Relaxed surfaces of Gd3Bi2O8 (Cm)

Miller indices refer to the conventional cell with roughly a = 13.2 Å, b = 3.8 Å, c = 9.6 Å, beta = 120.0°. A slab's termination, or an adsorbate's site, needn't be the most stable one. Unless it was free, the lattice is the bulk crystal's, which may come from another functional.

A (010) slab with H added as an adsorbate (16 Bi, 24 Gd, 1 H and 64 O atoms, net moment 1 μB), relaxed in r2SCAN with the first 26 atoms held:
105
Lattice="9.6141 0 0 3.7098 22.572 0 0 0 20.9819" pbc="T T F"
O 7.264 0.293 6.368
O 8.834 4.521 6.398
Bi 10.257 6.984 6.438
O 4.311 11.579 6.368
O 5.879 15.794 6.393
Bi 7.307 18.272 6.437
Gd 3.179 9.455 6.489
Gd 9.842 20.742 6.489
Bi 3.249 2.532 6.625
Bi 9.911 13.818 6.625
O 2.034 0.637 6.657
O 4.516 4.321 6.72
Gd 6.72 5.035 6.66
O 2.862 7.235 6.713
O 10.424 9.086 6.715
Gd 6.583 11.282 6.686
O 8.696 11.923 6.658
O 11.178 15.607 6.72
Gd 3.769 16.32 6.659
O 9.524 18.521 6.712
O 7.472 20.371 6.716
Gd 13.245 22.568 6.686
O 5.407 9.164 6.959
O 12.068 20.451 6.96
O 7.894 7.111 7.114
O 4.939 18.398 7.11
O 2.153 3.501 8.139
Gd 3.393 5.681 8.202
Gd 9.846 10.624 8.207
Gd 6.473 15.041 8.248
Gd 10.063 16.969 8.181
Gd 6.933 21.918 8.205
Bi 6.71 1.262 8.267
O 9.01 1.335 8.281
O 4.183 1.593 8.278
Gd 9.413 3.758 8.326
O 10.566 6.002 8.295
O 2.721 10.446 8.323
Bi 3.772 12.495 8.268
O 10.889 12.884 8.252
O 8.886 14.713 8.289
O 7.614 17.274 8.281
O 7.052 3.731 8.405
O 5.607 6.312 8.414
Bi 6.604 8.15 8.374
O 7.566 10.024 8.41
O 6.124 12.649 8.35
O 4.152 15.135 8.412
O 12.25 17.638 8.39
Bi 3.652 19.452 8.359
O 4.599 21.335 8.439
O 9.395 21.664 8.376
O 2.371 0.442 10.041
Bi 9.979 13.788 10.045
O 10.976 15.636 10.05
Bi 2.984 2.512 10.088
O 10.421 9.522 10.087
O 8.886 12.028 10.062
O 12.148 20.362 10.131
O 7.481 20.606 10.143
Gd 0.096 0.181 10.217
O 4.132 4.439 10.163
O 8.871 4.955 10.212
O 2.808 7.107 10.191
O 7.495 7.317 10.227
O 5.507 9.114 10.194
O 6.041 16.078 10.23
O 9.454 18.281 10.204
O 4.581 18.615 10.24
Gd 6.538 4.914 10.345
Bi 10.047 6.954 10.254
Gd 3.625 16.301 10.298
Bi 7.131 18.136 10.339
Gd 9.796 20.67 10.334
Gd 3.113 9.438 10.356
Gd 6.684 11.36 10.359
O 4.27 11.649 10.354
O 7.298 0.427 10.515
O 0.699 2.453 10.533
O 11.239 12.801 11.344
O 8.764 14.772 11.395
O 4.353 1.531 11.637
O 7.309 3.242 11.807
Gd 3.325 5.692 11.839
O 7.857 10.016 11.806
Gd 10.016 10.764 11.784
Gd 9.923 16.815 11.758
Bi 3.517 19.526 11.844
Gd 6.964 21.936 11.757
O 5.452 6.214 11.931
Bi 6.535 8.236 11.871
O 4.195 14.788 11.857
O 11.991 17.6 11.861
O 4.724 21.491 11.888
Gd 9.58 3.889 11.956
O 6.177 12.868 11.958
Gd 6.591 15.071 12.029
O 1.016 5.88 12.059
Bi 6.38 1.23 12.239
Bi 3.916 12.706 12.161
O 9.158 21.578 12.195
O 2.419 10.107 12.253
O 7.721 17.131 12.284
O 2.401 3.641 12.565
H 2.986 2.903 12.783

A (010) slab with H added as an adsorbate (16 Bi, 24 Gd, 1 H and 64 O atoms, net moment 1 μB), relaxed in r2SCAN with the first 26 atoms held:
105
Lattice="9.6141 0 0 3.7098 22.572 0 0 0 20.9819" pbc="T T F"
O 7.264 0.293 6.368
O 8.834 4.521 6.398
Bi 10.257 6.984 6.438
O 4.311 11.579 6.368
O 5.879 15.794 6.393
Bi 7.307 18.272 6.437
Gd 3.179 9.455 6.489
Gd 9.842 20.742 6.489
Bi 3.249 2.532 6.625
Bi 9.911 13.818 6.625
O 2.034 0.637 6.657
O 4.516 4.321 6.72
Gd 6.72 5.035 6.66
O 2.862 7.235 6.713
O 10.424 9.086 6.715
Gd 6.583 11.282 6.686
O 8.696 11.923 6.658
O 11.178 15.607 6.72
Gd 3.769 16.32 6.659
O 9.524 18.521 6.712
O 7.472 20.371 6.716
Gd 13.245 22.568 6.686
O 5.407 9.164 6.959
O 12.068 20.451 6.96
O 7.894 7.111 7.114
O 4.939 18.398 7.11
Gd 9.417 3.758 8.245
Gd 3.397 5.696 8.183
Gd 9.852 10.614 8.211
Gd 6.481 15.031 8.23
Gd 10.061 16.97 8.196
Gd 6.872 21.886 8.222
Bi 6.752 1.216 8.275
O 4.196 1.582 8.278
O 2.2 3.429 8.272
O 10.548 6.009 8.298
O 2.711 10.403 8.332
Bi 3.786 12.504 8.284
O 10.889 12.867 8.252
O 8.887 14.686 8.3
O 7.605 17.252 8.269
O 9.042 1.371 8.368
O 7.097 3.807 8.39
O 5.583 6.334 8.385
Bi 6.605 8.15 8.366
O 7.57 10.007 8.413
O 6.123 12.617 8.367
O 4.158 15.064 8.403
O 12.257 17.514 8.426
Bi 3.65 19.421 8.379
O 9.424 21.68 8.381
O 4.603 21.432 8.46
Bi 3.258 2.505 10.018
O 4.292 4.311 10.042
O 2.224 0.72 10.102
O 10.403 9.405 10.07
O 8.888 11.973 10.065
Bi 9.968 13.758 10.056
O 10.946 15.607 10.075
O 7.439 20.747 10.137
O 8.995 4.799 10.227
O 2.777 6.966 10.211
O 7.521 7.235 10.231
O 5.508 9.038 10.182
O 6.048 16.049 10.207
O 9.455 18.291 10.213
Gd 6.569 4.931 10.316
Gd 3.108 9.387 10.344
Gd 3.595 16.282 10.313
O 7.252 0.411 10.423
Bi 10.054 6.859 10.35
Gd 6.677 11.326 10.371
O 4.268 11.578 10.365
Bi 7.032 18.092 10.358
Gd 9.783 20.666 10.386
Gd 13.303 22.497 10.371
O 4.625 18.435 10.576
O 12.119 20.429 10.572
O 11.228 12.732 11.332
O 4.498 1.562 11.419
O 2.062 3.486 11.371
O 8.736 14.72 11.408
O 7.234 3.314 11.756
Gd 3.249 5.521 11.758
O 7.836 9.943 11.798
Gd 9.998 10.692 11.76
O 4.194 14.724 11.833
Gd 9.881 16.814 11.75
Gd 6.983 22.028 11.768
O 5.347 6.17 11.879
Bi 6.519 8.159 11.866
Gd 9.532 3.807 12.038
O 6.17 12.813 11.969
Gd 6.571 15.029 12.018
O 11.934 17.543 11.957
O 4.853 21.409 11.974
Bi 3.546 19.392 12.091
Bi 6.521 1.271 12.186
O 9.401 1.471 12.237
O 2.403 10.045 12.223
Bi 3.905 12.657 12.161
O 9.136 21.617 12.225
O 1.008 5.798 12.301
O 7.653 17.107 12.262
H 0.339 0.882 12.768

A (010) slab with H added as an adsorbate (16 Bi, 24 Gd, 1 H and 64 O atoms, net moment 1 μB), relaxed in r2SCAN with the first 26 atoms held:
105
Lattice="9.6141 0 0 3.7098 22.572 0 0 0 20.9819" pbc="T T F"
O 7.264 0.293 6.368
O 8.834 4.521 6.398
Bi 10.257 6.984 6.438
O 4.311 11.579 6.368
O 5.879 15.794 6.393
Bi 7.307 18.272 6.437
Gd 3.179 9.455 6.489
Gd 9.842 20.742 6.489
Bi 3.249 2.532 6.625
Bi 9.911 13.818 6.625
O 2.034 0.637 6.657
O 4.516 4.321 6.72
Gd 6.72 5.035 6.66
O 2.862 7.235 6.713
O 10.424 9.086 6.715
Gd 6.583 11.282 6.686
O 8.696 11.923 6.658
O 11.178 15.607 6.72
Gd 3.769 16.32 6.659
O 9.524 18.521 6.712
O 7.472 20.371 6.716
Gd 13.245 22.568 6.686
O 5.407 9.164 6.959
O 12.068 20.451 6.96
O 7.894 7.111 7.114
O 4.939 18.398 7.11
Gd 9.434 3.751 8.231
Gd 3.401 5.687 8.185
Gd 9.814 10.611 8.227
Gd 6.473 15.034 8.246
Gd 10.053 16.968 8.183
Gd 6.904 21.902 8.211
Bi 6.737 1.221 8.279
O 4.228 1.586 8.253
O 2.224 3.403 8.297
O 10.557 5.969 8.276
Bi 3.791 12.496 8.278
O 10.864 12.848 8.267
O 8.883 14.699 8.293
O 7.604 17.279 8.285
O 9.378 21.697 8.332
O 9.078 1.34 8.361
O 7.113 3.786 8.406
O 5.597 6.233 8.423
Bi 6.61 8.147 8.373
O 2.771 10.357 8.374
O 6.074 12.648 8.374
O 4.147 15.1 8.402
O 12.246 17.632 8.383
Bi 3.657 19.447 8.362
O 4.622 21.301 8.408
O 7.559 10.145 8.458
O 10.973 15.608 10.044
O 2.232 0.699 10.063
Bi 3.305 2.482 10.052
O 4.283 4.332 10.068
O 8.846 12.016 10.112
Bi 9.978 13.762 10.062
O 7.462 20.707 10.075
O 8.999 4.783 10.208
O 2.82 7.036 10.182
O 10.451 9.546 10.179
O 6.049 16.09 10.22
O 9.445 18.262 10.187
O 4.575 18.559 10.221
O 12.181 20.352 10.179
Gd 6.542 5.001 10.312
Gd 3.132 9.355 10.337
Gd 3.612 16.302 10.281
Bi 7.125 18.151 10.339
Gd 9.78 20.68 10.343
Gd 0.021 0.055 10.367
O 7.221 0.31 10.36
Bi 9.962 6.812 10.356
Gd 6.622 11.272 10.428
O 4.194 11.639 10.412
O 7.577 7.145 10.58
O 5.418 9.159 10.653
O 4.569 1.469 11.335
O 2.072 3.451 11.4
O 11.195 12.767 11.407
O 8.768 14.766 11.404
Gd 3.221 5.549 11.726
Gd 9.927 16.818 11.749
O 7.15 3.443 11.827
Gd 9.868 10.772 11.792
O 12.001 17.535 11.849
O 4.894 21.267 11.798
Gd 7.055 21.997 11.759
O 7.842 10.047 11.915
O 4.207 14.812 11.864
Bi 3.576 19.477 11.868
O 9.128 1.542 11.965
Gd 9.521 3.747 12.016
O 5.273 6.257 11.968
O 6.152 12.873 11.99
Gd 6.619 15.099 12.019
Bi 6.517 8.107 12.105
Bi 6.85 1.373 12.158
O 0.992 5.844 12.244
Bi 3.957 12.773 12.19
O 9.088 21.361 12.221
O 7.709 17.128 12.273
O 2.341 9.876 12.485
H 2.786 9.747 13.323

A (010) slab (16 Bi, 24 Gd and 64 O atoms), relaxed in r2SCAN with the first 26 atoms held:
104
Lattice="9.6141 0 0 3.7098 22.572 0 0 0 20.9819" pbc="T T F"
O 7.264 0.293 6.368
O 8.834 4.521 6.398
Bi 10.257 6.984 6.438
O 4.311 11.579 6.368
O 5.879 15.794 6.393
Bi 7.307 18.272 6.437
Gd 3.179 9.455 6.489
Gd 9.842 20.742 6.489
Bi 3.249 2.532 6.625
Bi 9.911 13.818 6.625
O 2.034 0.637 6.657
O 4.516 4.321 6.72
Gd 6.72 5.035 6.66
O 2.862 7.235 6.713
O 10.424 9.086 6.715
Gd 6.583 11.282 6.686
O 8.696 11.923 6.658
O 11.178 15.607 6.72
Gd 3.769 16.32 6.659
O 9.524 18.521 6.712
O 7.472 20.371 6.716
Gd 13.245 22.568 6.686
O 5.407 9.164 6.959
O 12.068 20.451 6.96
O 7.894 7.111 7.114
O 4.939 18.398 7.11
O 4.229 1.581 8.245
Gd 9.427 3.75 8.243
Gd 3.392 5.679 8.186
Gd 9.85 10.608 8.213
O 10.891 12.867 8.245
Gd 6.475 15.035 8.241
Gd 10.055 16.966 8.186
Gd 6.898 21.895 8.213
Bi 6.734 1.194 8.285
O 2.22 3.41 8.291
O 10.555 5.987 8.287
O 2.726 10.413 8.336
Bi 3.781 12.478 8.286
O 8.882 14.696 8.292
O 7.602 17.274 8.285
O 9.386 21.7 8.335
O 9.076 1.346 8.359
O 7.106 3.816 8.396
O 5.58 6.343 8.383
Bi 6.609 8.153 8.366
O 7.571 10.016 8.409
O 6.123 12.632 8.36
O 4.153 15.103 8.397
O 12.244 17.628 8.381
Bi 3.655 19.439 8.366
O 4.62 21.299 8.408
Bi 3.321 2.471 10.045
O 4.307 4.321 10.04
Bi 9.983 13.756 10.045
O 10.97 15.604 10.039
O 2.235 0.698 10.06
O 10.418 9.428 10.072
O 8.895 11.984 10.06
O 7.467 20.714 10.071
O 9.005 4.787 10.224
O 2.783 6.963 10.198
O 7.533 7.255 10.22
O 5.521 9.049 10.186
O 6.054 16.073 10.224
O 9.443 18.247 10.197
O 4.576 18.54 10.225
O 12.181 20.339 10.181
Gd 6.566 4.981 10.294
Gd 3.614 16.266 10.294
Gd 0.027 0.041 10.37
O 7.23 0.296 10.361
Bi 10.069 6.83 10.356
Gd 3.113 9.372 10.352
Gd 6.689 11.327 10.37
O 4.278 11.581 10.364
Bi 7.116 18.116 10.355
Gd 9.774 20.659 10.351
O 4.583 1.462 11.327
O 11.245 12.75 11.327
O 2.107 3.446 11.4
O 8.771 14.731 11.401
O 7.161 3.447 11.824
Gd 3.263 5.509 11.754
O 7.849 9.973 11.799
Gd 10.014 10.701 11.762
O 4.21 14.736 11.828
Gd 9.924 16.793 11.753
O 4.899 21.258 11.795
Gd 7.059 21.988 11.76
O 5.342 6.232 11.857
Bi 6.533 8.169 11.869
O 12 17.517 11.856
Bi 3.576 19.455 11.869
O 9.136 1.541 11.961
Gd 9.548 3.753 12.02
O 6.185 12.829 11.959
Gd 6.596 15.039 12.021
Bi 6.874 1.376 12.156
O 2.421 10.049 12.226
Bi 3.923 12.663 12.158
O 9.083 21.34 12.224
O 1.043 5.803 12.269
O 7.705 17.089 12.269

A (20-3) slab (16 Bi, 24 Gd and 64 O atoms, net moment 1 μB), relaxed in r2SCAN+rVV10 with the first 44 atoms held:
104
Lattice="7.4417 0 0 1.8604 16.8774 0 0 0 27.025" pbc="T T F"
O 3.721 13.255 11.309
O 7.442 13.255 11.309
Bi 3.721 15.62 11.557
Bi 7.442 15.62 11.557
Gd 1.86 11.947 11.814
Gd 5.581 11.947 11.814
Gd 1.86 5.705 11.857
Gd 5.581 5.705 11.857
Bi 3.721 8.827 11.887
Bi 7.442 8.827 11.887
Gd 3.721 1.981 12.109
Gd 7.442 1.981 12.109
O 3.721 4.283 12.382
O 7.442 4.283 12.382
O 1.86 1.014 12.663
O 5.581 1.014 12.663
O 3.721 10.777 12.843
O 7.442 10.777 12.843
O 1.86 7.954 12.952
O 5.581 7.954 12.952
O 1.86 12.564 14.099
O 5.581 12.564 14.099
O 3.721 15.388 14.073
O 7.442 15.388 14.073
O 1.86 5.486 14.178
O 5.581 5.486 14.178
O 3.721 2.077 14.5
O 7.442 2.077 14.5
Bi 3.721 4.442 14.748
Bi 7.442 4.442 14.748
Gd 1.86 0.769 15.005
Gd 5.581 0.769 15.005
Gd 3.721 11.404 15.048
Gd 7.442 11.404 15.048
Bi 1.86 14.526 15.079
Bi 5.581 14.526 15.079
Gd 1.86 7.68 15.301
Gd 5.581 7.68 15.301
O 1.86 9.982 15.573
O 5.581 9.982 15.573
O 3.721 6.713 15.854
O 7.442 6.713 15.854
O 1.86 16.476 16.035
O 5.581 16.476 16.035
O 3.481 4.223 7.591
O 7.732 4.248 7.666
O 1.933 1.262 7.795
O 3.742 11.087 7.833
O 5.628 0.974 7.947
O 7.436 10.846 8.079
Bi 5.368 3.264 8.335
O 5.569 7.606 8.289
O 1.843 7.62 8.388
Bi 1.924 9.912 8.483
Bi 5.52 9.895 8.47
Bi 1.843 3.23 8.575
Gd 3.758 0.149 8.741
Gd 3.7 6.312 8.735
Gd 0.072 0.206 8.753
Gd 7.436 6.258 8.77
Gd 3.726 13.163 9.012
Gd 7.441 13.151 9.051
O 3.731 15.449 9.064
O 7.424 15.378 9.204
O 1.868 12.259 9.518
O 5.579 12.267 9.537
O 5.515 5.052 9.617
O 3.715 2.35 9.667
O 1.939 4.987 9.732
O 0.402 2.235 9.822
O 2.078 9.816 10.685
O 5.361 9.803 10.674
O 7.441 6.716 10.941
O 3.72 6.868 10.936
O 1.852 16.64 10.982
O 5.574 16.695 10.966
O 3.996 13.585 16.135
O 7.16 13.585 16.149
O 3.308 4.199 17.095
O 1.843 1.456 17.172
O 5.57 1.429 17.264
O 7.449 4.082 17.311
O 3.719 11.112 17.318
O 7.441 11.1 17.326
O 1.838 7.805 17.706
O 5.587 7.906 17.655
Bi 5.58 10.12 17.903
Bi 1.859 10.203 17.951
Gd 3.63 6.28 18.075
Gd 7.425 6.325 18.086
Gd 0.014 0.121 18.187
Gd 3.71 0.184 18.241
Bi 1.873 3.227 18.339
Gd 3.76 13.464 18.402
Gd 7.403 13.485 18.418
Bi 5.781 3.198 18.557
O 3.731 15.706 18.594
O 7.435 15.725 18.658
O 1.857 12.517 18.821
O 5.528 5.429 18.874
O 5.584 12.583 19.046
O 1.793 5.214 19.086
O 3.439 2.223 19.29
O 7.662 2.214 19.307

A (510) slab (12 Bi, 18 Gd and 48 O atoms), relaxed in r2SCAN+rVV10 with the first 26 atoms held:
78
Lattice="9.5766 0 0 -3.3211 10.8703 0 0 0 25.5475" pbc="T T F"
O 1.845 10.028 11.54
Gd 6.169 1.367 11.599
O 3.831 7.896 11.611
Gd -0.541 3.62 11.73
O 6.643 3.641 11.765
Bi 2.845 5.846 11.816
O -0.866 7.992 11.769
O -2.689 10.185 11.8
O 8.504 1.521 11.855
Bi 6.341 8.046 11.858
O 1.801 3.79 12.011
Gd -0.374 10.326 12.033
O 3.87 1.659 12.082
O 3.831 4.712 13.536
O 1.845 6.843 13.466
Gd 2.847 9.053 13.524
Gd 9.036 0.436 13.655
O 6.643 0.457 13.69
Bi 2.845 2.662 13.741
O -0.866 4.808 13.694
O 6.888 7.001 13.725
Bi 6.341 4.862 13.783
O 5.183 9.207 13.78
O 1.801 0.606 13.936
Gd -0.374 7.141 13.958
O 0.548 9.345 14.007
O 5.256 5.628 7.788
O -1.364 7.977 7.764
O 0.812 5.831 7.921
Gd -0.882 10.028 7.95
Gd 6.02 7.71 8.028
Bi 6.098 1.257 8.083
O 2.433 3.564 8.141
Bi 0.208 3.803 8.069
O -3.032 10.037 8.073
Gd 3.062 5.705 8.316
O 7.4 2.755 8.36
O 3.786 8.021 8.532
O 0.864 9.079 8.966
Gd -0.436 6.973 9.516
O 5.048 2.222 9.56
Gd 6.253 4.511 9.558
O 3.533 10.854 9.631
O 2.282 0.344 9.845
O -0.953 4.773 9.804
Bi -0.02 0.442 9.949
O 0.577 2.565 9.864
O 6.734 6.833 9.882
Bi 2.63 8.874 9.974
Gd 2.875 2.64 10.144
O 1.799 6.794 10.243
O 3.948 4.849 10.259
O 3.831 1.682 15.401
O 1.833 3.753 15.418
O 8.884 1.645 15.542
Gd 2.81 5.896 15.509
O 5.053 5.97 15.579
Gd 5.809 8.024 15.584
Bi -0.263 10.54 15.575
O 3.339 8.215 15.728
O 6.879 3.86 15.831
O -1.325 8.607 15.806
Gd -0.394 3.877 15.895
O 0.327 6.245 16.088
Bi 6.055 1.598 16.158
O 1.512 10.334 16.623
O 1.975 0.464 17.122
Gd 2.689 2.86 17.32
O 5.44 9.395 17.288
Gd 5.569 4.868 17.397
Gd -0.243 0.805 17.469
O 3.331 4.993 17.478
O 7.177 6.498 17.466
Bi -0.635 7.464 17.487
Bi 3.302 9.312 17.61
O 4.984 2.739 17.654
O 7.08 0.527 17.799
O 0.454 2.902 17.785
